Relaxed structures: amorphous In44Ga40Zn16 oxide

A learned potential made each cell by melting and quenching, and DFT then relaxed it at 0 K.

A cell of the glass, with its volume free (Ga16In18O57Zn6), relaxed in r2SCAN+rVV10:
97
Lattice="10.8439 0 0 0 10.8439 0 0 0 10.8439" pbc="T T T"
O 8.932 0.791 0.226
O 0.165 8.746 0.302
O 5.925 2.945 0.358
In 9.89 3.95 0.609
Ga 6.089 9.021 0.666
In 9.309 9.687 0.757
O 2.563 0.173 1.016
O 4.275 6.015 1.133
O 2.596 3.326 1.195
O 9.467 5.99 1.24
In 7.271 1.6 1.288
Ga 2.686 6.972 1.365
O 5.921 10.739 1.445
Zn 1.206 1.565 1.474
In 4.554 3.916 1.596
O 1.179 6.064 1.789
O 8.389 3.311 1.941
O 6.29 7.764 1.995
Zn 7.829 5.303 2.197
O 0.277 3.225 2.349
In 4.115 0.37 2.364
Ga 1.588 4.47 2.718
O 3.433 7.975 2.708
O 8.809 9.378 2.685
O 6.05 4.85 2.837
Ga 5.094 6.594 2.839
O 0.077 0.676 3.05
O 4.766 2.248 3.173
In 10.45 6.718 3.262
O 3.3 4.695 3.442
O 7.607 1.369 3.49
Zn 7.464 8.23 3.459
O 0.574 8.603 3.463
In 9.594 2.518 3.591
O 8.354 6.493 3.688
Ga 10.196 9.96 3.732
Ga 2.369 8.899 3.89
O 2.9 10.645 3.936
O 0.568 5.106 4.227
In 6.62 3.105 4.489
Ga 3.735 3.217 4.463
Zn 1.396 0.934 4.622
O 5.178 6.889 4.667
Ga 7.442 0.049 4.846
O 8.448 3.951 4.756
O 6.558 9.318 4.805
O 9.21 10.393 5.23
O 2.352 2.453 5.299
O 10.627 2.17 5.364
Ga 8.676 5.667 5.434
O 9.807 7.223 5.59
O 2.408 8.202 5.597
O 5.026 3.626 5.698
In 0.888 3.918 5.949
In 3.615 6.562 5.903
Zn 6.427 7.74 5.966
O 7.152 1.386 6.114
O 1.059 10.636 6.412
O 2.597 4.995 6.604
O 7.313 6.084 6.636
In 9.906 0.75 6.751
O 10.15 4.966 6.898
Ga 1.606 8.937 7.087
O 4.416 0.523 7.202
Ga 10.302 6.831 7.287
Ga 6.032 1.365 7.584
In 4.043 3.839 7.609
O 4.541 7.349 7.629
In 2.395 0.782 7.794
O 6.953 8.469 7.863
O 0.819 7.672 8.107
O 10.128 2.211 8.158
O 2.334 2.757 8.178
In 4.921 9.434 8.209
O 5.878 3.061 8.286
Ga 7.427 6.688 8.406
O 2.833 9.557 8.373
Zn 9.673 4.047 8.484
O 9.421 10.481 8.506
O 9.211 6.857 8.835
O 6.41 0.097 8.881
Ga 7.826 9.769 8.885
O 1.047 0.256 9.383
O 3.697 4.696 9.507
Ga 10.248 1.114 9.649
O 6.317 5.78 9.559
In 4.301 6.661 9.698
Ga 6.608 3.922 9.767
O 0.27 4.894 9.841
O 8.419 3.78 9.882
In 1.94 3.629 10.041
O 4.805 8.685 10.245
In 10.797 6.849 10.388
In 2.009 9.579 10.4
O 2.345 7.459 10.473
O 7.701 8.936 10.559
O 0.305 2.371 10.752

A cell of the glass, with its volume free (Ga17In17O57Zn6), relaxed in r2SCAN+rVV10:
97
Lattice="10.6678 0 0 0 10.6678 0 0 0 10.6678" pbc="T T T"
O 9.278 9.165 0.085
Ga 3.767 3.634 0.168
Zn 0.506 7.216 0.154
In 9.158 4.264 0.306
O 1.988 3.288 0.407
O 9.823 2.281 0.557
Ga 7.513 9.337 0.632
O 1.124 0.062 0.734
O 2.506 7.611 0.684
O 5.314 2.733 0.831
O 4.565 5.2 0.801
O 7.121 0.484 0.938
Ga 6.353 4.518 1.282
Ga 10.531 9.648 1.494
O 4.102 10.251 1.501
O 7.806 3.465 1.847
O 0.273 7.914 2.014
Ga 8.689 1.796 2.064
Ga 1.311 3.879 2.094
O 10.33 4.738 2.059
In 5.406 1.113 2.175
O 7.625 8.706 2.362
O 9.465 0.083 2.485
O 2.33 5.328 2.489
Ga 1.931 7.118 2.576
O 6.3 5.639 2.806
Zn 4.226 5.669 2.86
O 1.749 2.49 3.169
O 3.67 7.604 3.173
In 3.351 9.647 3.445
O 7.206 1.154 3.47
O 1.293 10.013 3.618
Ga 8.02 10.092 3.596
Zn 0.471 1.141 3.769
O 9.537 2.331 3.76
O 4.401 3.859 3.809
In 9.33 4.63 3.846
In 7.112 7.312 3.797
O 4.244 0.948 3.915
O 1.277 6.964 4.436
O 8.973 6.693 4.642
O 6.662 9.298 4.739
In 3.038 2.649 4.824
In 0.201 8.65 4.792
O 7.744 3.864 4.955
In 5.883 4.586 4.982
Ga 8.119 2.053 5.057
O 9.242 9.872 5.053
O 0.129 4.477 5.343
O 5.874 6.621 5.3
O 3.928 9.348 5.548
In 5.266 0.269 5.605
O 1.193 1.686 5.691
Ga 1.609 5.66 5.675
Ga 4.771 7.813 6.106
O 7.065 0.982 6.247
O 2.614 4.216 6.315
Ga 0.232 3.06 6.5
O 3.689 1.353 6.608
O 9.261 2.225 6.584
Zn 9.353 6.404 6.58
O 3.357 6.698 6.62
O 1.105 9.153 6.64
In 7.814 9.547 6.591
O 5.335 3.953 6.874
In 1.67 0.346 7.171
O 0.597 6.224 7.238
O 6.051 8.538 7.357
Ga 3.88 4.998 7.616
O 8.063 5.557 7.688
O 8.971 8.122 7.741
In 2.014 7.77 7.904
Ga 8.788 1.411 8.143
O 0.592 3.277 8.345
Ga 4.018 1.754 8.373
In 6.689 4.232 8.434
O 10.519 0.562 8.535
O 8.098 10.415 8.538
Ga 0.885 5.044 8.734
O 5.294 5.998 8.662
In 7.194 7.13 8.695
Ga 9.809 9.415 8.945
Zn 5.423 9.557 8.911
O 5.387 0.754 8.995
O 4.113 3.459 9.025
O 2.6 5.732 8.986
O 2.532 0.811 9.087
O 3.668 8.646 9.072
O 7.872 2.672 9.161
O 0.799 8.59 9.405
O 10.441 5.632 10.048
In 0.83 1.734 10.114
Zn 6.616 1.616 10.158
In 4.103 6.822 10.216
O 6.378 8.347 10.219
O 7.294 5.137 10.411
In 2.716 9.693 10.648

A cell of the glass, with its volume free (Ga16In18O58Zn7), relaxed in r2SCAN+rVV10:
99
Lattice="10.6547 0 0 0 10.6547 0 0 0 10.6547" pbc="T T T"
O 9.869 9.023 0.038
Zn 7.127 5.494 0.272
O 6.913 8.977 0.464
Ga 0.984 8.496 0.554
O 8.121 0.972 0.728
Ga 4.595 2.71 0.663
In 10.37 5.379 0.674
Ga 6.339 0.024 0.886
Ga 8.209 2.779 1.041
Zn 8.44 7.975 1.108
O 4.442 9.595 1.068
O 3.129 1.665 1.21
O 3.097 6.802 1.231
O 5.586 6.047 1.282
O 1.424 10.197 1.271
In 9.891 0.099 1.476
O 8.581 6.038 1.606
O 0.541 7.298 1.886
O 5.406 3.257 2.258
O 0.52 4.539 2.315
In 4.782 7.88 2.277
In 3.165 10.64 2.491
O 9.169 9.155 2.691
O 6.352 0.372 2.763
O 8.19 3.273 2.768
Ga 5.653 4.99 2.814
In 2.202 5.799 2.828
O 10.232 1.207 3.211
O 6.465 7.906 3.537
In 0.841 2.843 3.59
In 8.897 5.189 3.569
Ga 10.583 7.989 3.554
O 3.465 8.911 3.59
In 6.572 2.2 3.738
O 4.297 5.837 3.764
O 2.331 1.249 3.87
In 7.471 9.65 3.942
O 2.428 4.054 4.049
O 6.885 5.067 4.247
O 1.546 6.931 4.451
O 9.297 7.073 4.506
O 0.808 9.306 4.584
Ga 10.596 0.246 4.805
O 10.269 4.271 4.905
O 4.873 2.896 5.039
Ga 3.843 4.565 5.142
Ga 2.536 8.473 5.165
In 6.337 6.846 5.349
O 7.813 2.297 5.538
O 8.982 10.118 5.465
O 6.25 10.521 5.5
Zn 0.876 5.588 5.746
In 2.926 1.609 5.752
O 0.562 1.687 5.793
O 4.522 7.827 5.913
Zn 9.469 8.291 6.255
O 2.937 10.207 6.283
In 9.682 3.027 6.469
In 6.28 3.507 6.493
O 2.646 5.033 6.537
O 5.262 5.286 6.488
Zn 4.874 9.648 6.458
In 7.657 0.51 6.883
O 7.631 7.484 6.918
O 10.524 6.737 7.051
O 2.224 7.932 7.134
O 3.604 2.326 7.526
In 3.909 6.612 7.507
O 7.991 4.231 7.643
O 0.118 9.685 7.681
O 6.341 1.96 7.925
O 0.318 3.803 7.93
Ga 1.947 9.705 7.868
In 8.863 6.064 8.125
O 9.05 1.846 8.272
In 2.486 3.823 8.43
O 5.161 9.732 8.404
Ga 1.152 6.985 8.5
O 8.073 9.911 8.477
Zn 4.677 1.037 8.689
Ga 7.597 2.864 8.962
In 6.694 8.408 9.028
O 2.559 5.823 9.07
Ga 9.756 10.124 9.144
O 2.813 0.122 9.171
Ga 10.536 2.613 9.347
O 4.787 7.22 9.373
O 10.456 6.377 9.614
O 1.888 8.387 9.627
O 7.726 6.745 9.671
Zn 3.875 9.076 9.911
O 1.621 2.782 10.001
O 0.008 0.831 10.118
O 4.154 4.092 10.176
O 5.484 1.296 10.491
O 6.971 3.595 10.518
Ga 3.993 5.907 10.522
Ga 1.941 1.018 10.563
O 9.562 3.533 10.637

A cell of the glass, with its volume free (Ga16In18O57Zn6), relaxed in r2SCAN+rVV10:
97
Lattice="10.7221 0 0 0 10.7221 0 0 0 10.7221" pbc="T T T"
In 0.786 6.103 0.001
O 7.719 3.706 0.335
Ga 9.097 8.018 0.256
Ga 5.332 0.403 0.406
In 1.078 0.608 0.56
O 5.205 2.348 0.559
O 7.128 10.656 0.723
Zn 5.545 8.192 0.928
O 0.193 4.342 0.973
O 3.069 5.031 1.085
In 7.288 5.68 1.095
O 9.225 6.361 1.058
O 10.018 1.623 1.218
O 2.33 2.102 1.409
O 9.42 9.248 1.54
O 3.787 8.097 1.776
Ga 6.297 2.872 1.894
O 4.408 0.062 2.015
Zn 1.739 3.785 1.986
O 1.099 6.877 2.061
O 1.448 10.055 2.126
Ga 2.964 6.557 2.159
O 6.778 7.507 2.204
In 8.054 10.458 2.535
Ga 3.575 1.587 2.609
O 6.339 4.592 2.578
O 7.685 1.898 2.726
Ga 9.445 2.524 2.739
Zn 10.238 5.787 2.779
In 0.097 8.679 2.961
O 9.077 4.305 3.227
In 3.207 9.515 3.24
O 5.048 2.392 3.372
O 3.857 6.226 3.735
O 1.479 4.472 3.879
In 5.812 7.273 4.009
O 10.583 2.235 4.136
Ga 7.405 4.35 4.077
O 9.67 10.145 4.131
O 2.633 1.026 4.214
O 6.939 10.546 4.295
O 10.081 7.022 4.38
Ga 6.209 1.476 4.527
O 1.515 9.145 4.59
O 4.523 8.766 4.675
Ga 2.908 5.199 4.865
In 0.623 0.465 4.966
O 6.699 5.67 5.126
O 7.192 2.908 5.171
Ga 0.21 3.765 5.164
O 7.196 8.157 5.569
O 4.144 4.139 5.685
In 3.277 2.271 5.771
In 0.817 7.689 5.835
In 8.375 9.948 5.838
O 5.032 1.116 5.933
O 9.487 4.555 6.06
In 8.492 6.568 6.128
O 1.967 5.997 6.226
O 1.358 2.967 6.389
O 9.267 1.154 6.471
In 5.357 9.134 6.499
In 8.224 3.052 6.95
O 9.767 8.301 6.909
O 0.9 0.102 7.098
In 5.485 4.939 7.068
O 6.92 10.259 7.366
O 3.959 10.237 7.743
Ga 5.191 1.248 7.773
O 6.184 3.049 7.814
O 7.355 5.68 7.751
O 4.895 7.503 7.808
O 1.682 8.055 7.801
O 3.331 2.017 7.985
Ga 10.176 1.079 8.114
Ga 2.269 6.157 8.084
Ga 2.355 0.435 8.198
Zn 1.768 3.336 8.333
O 3.781 4.916 8.47
Ga 0.073 8.869 8.47
O 8.839 2.371 8.815
O 0.995 5.026 8.885
Zn 6.489 7.031 8.866
O 9.661 10.269 9.068
In 3.499 8.693 9.184
O 0.71 1.915 9.348
O 6.021 0.972 9.369
In 7.519 10.183 9.389
Zn 6.613 2.838 9.735
O 1.942 10.164 9.709
O 2.751 6.874 9.912
O 10.598 7.784 9.937
O 7.649 8.156 9.884
Ga 3.995 5.461 10.253
O 5.077 9.411 10.289
In 9.766 3.137 10.477
O 5.666 6.171 10.533
